Relaxed structures: GaSb/In0.625Al0.375As0.6875Sb0.3125 on GaSb(001)

Each layer is strained to the substrate's lattice, and an alloy is one quasirandom cell.

A superlattice of the two layers (Al9As18Ga24In15Sb30), relaxed in r2SCAN:
96
Lattice="8.6394 0 0 0 8.6394 0 0 0 36.4028" pbc="T T T"
Ga 4.319 0.003 0.679
Ga 4.316 4.302 0.673
Ga 0.002 0.085 0.787
Ga 0.005 4.202 0.813
Sb 2.186 0.015 2.269
Sb 6.454 0.015 2.265
Sb 2.193 4.29 2.277
Sb 6.448 4.29 2.269
Ga 2.193 2.151 3.824
Ga 6.447 2.152 3.82
Ga 2.169 6.475 3.78
Ga 6.471 6.474 3.776
Sb 0 2.158 5.321
Sb -0.001 6.477 5.312
Sb 4.321 6.477 5.329
Sb 4.321 2.155 5.379
Ga 0 4.319 6.859
Ga 4.32 4.327 6.88
Ga 0 8.637 6.858
Ga 4.32 8.627 6.879
Sb 2.156 4.324 8.404
Sb 6.484 4.324 8.404
Sb 2.157 8.636 8.401
Sb 6.482 8.636 8.4
Ga 2.16 2.159 9.935
Ga 6.479 2.159 9.934
Ga 2.158 6.483 9.939
Ga 6.481 6.484 9.937
Sb 4.32 2.163 11.474
Sb 8.638 2.157 11.466
Sb 4.32 6.483 11.473
Sb 8.638 6.49 11.463
Ga -0.001 0 13.007
Ga 4.32 0.002 13.012
Ga 4.321 4.325 13.012
Ga 8.637 4.328 12.979
Sb 2.155 0.004 14.544
Sb 6.484 0.004 14.548
Sb 2.138 4.335 14.52
Sb 6.5 4.336 14.529
Ga 2.128 2.181 16.052
Ga 6.511 2.178 16.06
Ga 2.136 6.479 16.078
Ga 6.5 6.483 16.088
Sb 4.315 2.251 17.518
Sb 0.004 2.159 17.639
Sb 4.313 6.418 17.577
Sb 0.004 6.503 17.663
Al 0.01 0.023 19.243
In 4.301 0.045 19.199
Al -0.001 4.32 19.189
Al 4.316 4.304 19.167
As 2.173 4.301 20.479
As 6.462 4.3 20.468
As 6.567 0.047 20.597
As 2.063 0.046 20.656
In 6.438 6.459 22.006
In 6.487 2.212 22.127
In 2.203 6.434 22.053
In 2.14 2.24 22.171
As 4.341 6.459 23.586
As 4.335 2.192 23.672
As 8.609 2.316 23.718
Sb 8.617 6.375 23.713
In 4.327 8.609 25.122
In 8.638 0.12 25.165
In 4.41 4.361 25.219
Al 8.529 4.235 25.262
Sb 2.054 4.37 26.77
As 6.59 4.375 26.782
Sb 2.161 8.583 26.885
Sb 6.485 8.576 26.885
Al 6.632 6.338 28.312
In 6.515 2.275 28.418
Al 2.004 6.434 28.412
In 2.14 2.2 28.507
Sb 4.34 6.335 29.728
As 4.349 2.289 29.919
As 8.612 6.441 29.877
As 8.621 2.165 30.038
In 4.348 0.043 31.269
Al 8.638 4.323 31.301
Al 8.619 8.607 31.276
Al 4.325 4.243 31.362
As 2.066 0.001 32.643
As 2.155 4.294 32.616
As 6.488 4.295 32.628
As 6.583 0.001 32.694
In 2.226 6.462 34.137
In 2.125 2.156 34.207
In 6.516 2.167 34.228
In 6.415 6.452 34.158
As 4.315 2.148 35.728
As 0.006 2.155 35.808
Sb 0.007 6.454 35.809
As 4.315 6.475 35.752
